Relaxed structures: Fm-3m Cu(111) on I-42d ZnSiAs2(110)

15 cells of Cu(111) on 2 of ZnSiAs2(110), with [1-32] along [1-11]; the film is strained by +3.5% and +0.7% in the plane and −1.3% along its normal. The learned potential PET-MAD placed the film on the substrate, for up to three pairs of terminations. DFT then relaxed up to 6 Å on each side of the interface, with the rest of the substrate held and the rest of the film rigid, and the same atoms of each slab alone.

The interface (As48Cu90Si24Zn24), relaxed in r2SCAN+rVV10:
186
Lattice="6.734 0 0 2.5526 12.8024 0 0 0 48" pbc="T T F"
As 1.37 3.942 6.915
As 6.013 10.343 6.915
As 5.725 0.596 7.22
As 3.635 6.998 7.22
Zn 6.029 3.013 7.714
Si 1.563 6.024 7.737
Zn 3.938 9.414 7.714
Si 6.207 12.425 7.737
As 2.271 0.794 9.211
Zn 2.264 3.272 9.159
Si 4.679 6.389 9.247
As 6.914 7.196 9.211
Zn 6.907 9.673 9.159
Si 2.588 12.79 9.247
As 4.592 4.024 9.352
As 2.501 10.425 9.352
As 5.685 0.818 11.205
As 3.595 7.219 11.205
Zn 3.385 0.008 11.269
Si 5.686 3.183 11.266
As 1.19 3.961 11.282
Zn 1.294 6.41 11.269
Si 3.595 9.584 11.266
As 5.833 10.363 11.282
Zn 0 0 13.229
Si 2.322 3.201 13.229
As 4.556 3.96 13.179
Zn 4.643 6.401 13.229
Si 6.965 9.602 13.229
As 2.466 10.362 13.179
As 2.293 0.841 13.278
As 6.936 7.242 13.278
Si 3.367 0 15.206
Zn 5.689 3.201 15.206
As 1.248 4.041 15.156
Si 1.276 6.401 15.206
Zn 3.598 9.602 15.206
As 5.891 10.442 15.156
As 5.602 0.76 15.255
As 3.511 7.161 15.255
As 2.235 0.76 17.133
As 6.878 7.161 17.133
Si 0 0 17.183
Zn 2.322 3.201 17.183
As 4.615 4.041 17.232
Si 4.643 6.401 17.183
Zn 6.965 9.602 17.183
As 2.524 10.442 17.232
As 5.66 0.841 19.11
As 3.569 7.242 19.11
Zn 3.367 0 19.16
Si 5.689 3.201 19.16
As 1.189 3.96 19.209
Zn 1.276 6.401 19.16
Si 3.598 9.602 19.16
As 5.833 10.362 19.209
Zn 0 0 21.137
Si 2.322 3.201 21.137
As 4.556 3.96 21.087
Zn 4.643 6.401 21.137
Si 6.965 9.602 21.137
As 2.466 10.362 21.087
As 2.293 0.841 21.186
As 6.936 7.242 21.186
Si 3.367 0 23.113
Zn 5.689 3.201 23.113
As 1.248 4.041 23.064
Si 1.276 6.401 23.113
Zn 3.598 9.602 23.113
As 5.891 10.442 23.064
As 5.602 0.76 23.163
As 3.511 7.161 23.163
As 2.216 0.771 25.016
As 6.881 7.17 25.033
Zn 2.324 3.205 25.085
As 4.606 4.048 25.125
Si 4.649 6.405 25.092
Zn 6.966 9.602 25.091
As 2.526 10.419 25.143
Si 2.551 12.777 25.08
As 5.624 0.844 26.976
Si 5.71 3.201 27.022
Zn 1.32 6.366 27.001
Zn 5.912 12.735 26.966
As 1.188 3.959 27.101
As 3.603 7.226 27.051
Si 3.618 9.602 27.074
As 5.836 10.337 27.131
Zn 6.731 0.193 28.997
As 2.429 0.816 29.038
As 4.528 3.858 28.973
Zn 4.757 6.377 29.022
As 2.433 10.442 28.972
Si 2.193 3.174 29.093
As 7.178 7.212 29.127
Si 6.867 9.645 29.15
Cu 1.04 1.651 30.963
Cu 5.879 3.322 30.962
Cu 2.106 6.764 30.959
Cu 5.139 10.164 30.987
Cu 5.429 0.755 31.087
Cu 3.537 2.441 31.064
Cu 1.559 4.181 31.06
Cu 3.98 5.11 31.105
Cu 6.417 5.907 31.066
Cu 4.523 7.617 31.14
Cu 2.74 9.297 31.062
Cu 7.466 11.034 31.073
Cu 3.184 11.846 31.077
Cu 5.617 12.71 31.102
Cu 6.956 8.489 31.211
Cu 6.377 1.947 33.043
Cu 6.844 4.474 33.049
Cu 1.54 0.222 33.073
Cu 3.96 1.076 33.113
Cu 2.045 2.751 33.075
Cu 4.441 3.621 33.072
Cu 2.522 5.334 33.072
Cu 4.967 6.173 33.117
Cu 7.378 7.024 33.111
Cu 3.037 7.888 33.08
Cu 5.464 8.75 33.137
Cu 7.938 9.611 33.129
Cu 3.615 10.463 33.077
Cu 5.996 11.314 33.094
Cu 8.411 12.149 33.088
Cu 6.79 0.516 35.101
Cu 2.467 1.355 35.125
Cu 4.901 2.216 35.111
Cu 7.302 3.071 35.099
Cu 2.976 3.92 35.108
Cu 5.388 4.758 35.117
Cu 7.802 5.612 35.113
Cu 3.479 6.477 35.112
Cu 5.894 7.324 35.129
Cu 8.314 8.173 35.131
Cu 3.986 9.042 35.119
Cu 6.416 9.901 35.125
Cu 8.839 10.755 35.124
Cu 4.514 11.605 35.12
Cu 6.936 12.457 35.118
Cu 5.316 0.793 37.144
Cu 0.997 1.646 37.144
Cu 3.412 2.5 37.144
Cu 5.826 3.353 37.144
Cu 1.507 4.206 37.144
Cu 3.922 5.06 37.144
Cu 6.337 5.913 37.144
Cu 2.018 6.767 37.144
Cu 4.433 7.62 37.144
Cu 6.847 8.474 37.144
Cu 2.528 9.328 37.144
Cu 4.943 10.181 37.144
Cu 7.358 11.034 37.144
Cu 3.039 11.888 37.144
Cu 5.454 12.741 37.144
Cu 1.436 0.223 39.151
Cu 3.85 1.077 39.151
Cu 6.265 1.93 39.151
Cu 1.946 2.784 39.151
Cu 4.361 3.637 39.151
Cu 6.776 4.491 39.151
Cu 2.457 5.344 39.151
Cu 4.872 6.198 39.151
Cu 7.286 7.051 39.151
Cu 2.967 7.905 39.151
Cu 5.382 8.758 39.151
Cu 7.797 9.612 39.151
Cu 3.478 10.465 39.151
Cu 5.893 11.319 39.151
Cu 8.307 12.172 39.151
Cu 6.709 0.513 41.145
Cu 2.39 1.367 41.145
Cu 4.805 2.22 41.145
Cu 7.22 3.074 41.145
Cu 2.901 3.927 41.145
Cu 5.316 4.781 41.145
Cu 7.731 5.634 41.145
Cu 3.411 6.488 41.145
Cu 5.826 7.341 41.145
Cu 8.241 8.195 41.145
Cu 3.922 9.048 41.145
Cu 6.337 9.902 41.145
Cu 8.752 10.755 41.145
Cu 4.432 11.609 41.145
Cu 6.847 12.462 41.145

The strained slab of Fm-3m Cu(111) alone (Cu90), relaxed in r2SCAN+rVV10:
90
Lattice="6.734 0 0 2.5526 12.8024 0 0 0 23.04" pbc="T T F"
Cu 5.428 0.773 6.488
Cu 1.108 1.627 6.487
Cu 3.523 2.48 6.487
Cu 5.937 3.334 6.487
Cu 1.619 4.187 6.487
Cu 4.033 5.042 6.487
Cu 6.448 5.894 6.487
Cu 2.129 6.748 6.487
Cu 4.544 7.601 6.488
Cu 6.96 8.456 6.488
Cu 2.641 9.309 6.488
Cu 5.056 10.162 6.488
Cu 7.47 11.016 6.487
Cu 3.151 11.869 6.488
Cu 5.566 12.723 6.488
Cu 1.537 0.212 8.484
Cu 3.953 1.065 8.485
Cu 6.367 1.919 8.484
Cu 2.048 2.771 8.484
Cu 4.462 3.626 8.484
Cu 6.877 4.478 8.484
Cu 2.557 5.332 8.484
Cu 4.973 6.185 8.484
Cu 7.386 7.039 8.484
Cu 3.067 7.892 8.484
Cu 5.482 8.746 8.484
Cu 7.899 9.6 8.485
Cu 3.58 10.454 8.485
Cu 5.995 11.307 8.484
Cu 8.409 12.16 8.484
Cu 6.787 0.504 10.503
Cu 2.469 1.357 10.503
Cu 4.883 2.212 10.503
Cu 7.298 3.064 10.503
Cu 2.979 3.918 10.503
Cu 5.394 4.771 10.503
Cu 7.808 5.625 10.502
Cu 3.489 6.478 10.503
Cu 5.903 7.332 10.503
Cu 8.318 8.185 10.503
Cu 3.998 9.039 10.502
Cu 6.414 9.892 10.502
Cu 8.829 10.746 10.503
Cu 4.51 11.6 10.503
Cu 6.925 12.453 10.503
Cu 5.316 0.794 12.524
Cu 0.997 1.647 12.524
Cu 3.412 2.501 12.524
Cu 5.827 3.354 12.524
Cu 1.508 4.207 12.524
Cu 3.923 5.061 12.524
Cu 6.337 5.915 12.524
Cu 2.018 6.768 12.524
Cu 4.433 7.622 12.524
Cu 6.848 8.475 12.524
Cu 2.529 9.329 12.524
Cu 4.944 10.182 12.524
Cu 7.358 11.035 12.524
Cu 3.039 11.889 12.524
Cu 5.454 12.742 12.524
Cu 1.436 0.224 14.531
Cu 3.851 1.078 14.531
Cu 6.266 1.931 14.531
Cu 1.947 2.785 14.531
Cu 4.361 3.638 14.531
Cu 6.776 4.492 14.531
Cu 2.457 5.345 14.531
Cu 4.872 6.199 14.531
Cu 7.287 7.052 14.531
Cu 2.968 7.906 14.531
Cu 5.383 8.759 14.531
Cu 7.797 9.613 14.531
Cu 3.478 10.466 14.531
Cu 5.893 11.32 14.531
Cu 8.308 12.173 14.531
Cu 6.71 0.514 16.526
Cu 2.391 1.368 16.526
Cu 4.806 2.221 16.526
Cu 7.221 3.075 16.526
Cu 2.901 3.928 16.526
Cu 5.316 4.782 16.526
Cu 7.731 5.635 16.526
Cu 3.412 6.489 16.526
Cu 5.827 7.342 16.526
Cu 8.242 8.196 16.526
Cu 3.922 9.049 16.526
Cu 6.337 9.903 16.526
Cu 8.752 10.756 16.526
Cu 4.433 11.61 16.526
Cu 6.848 12.463 16.526
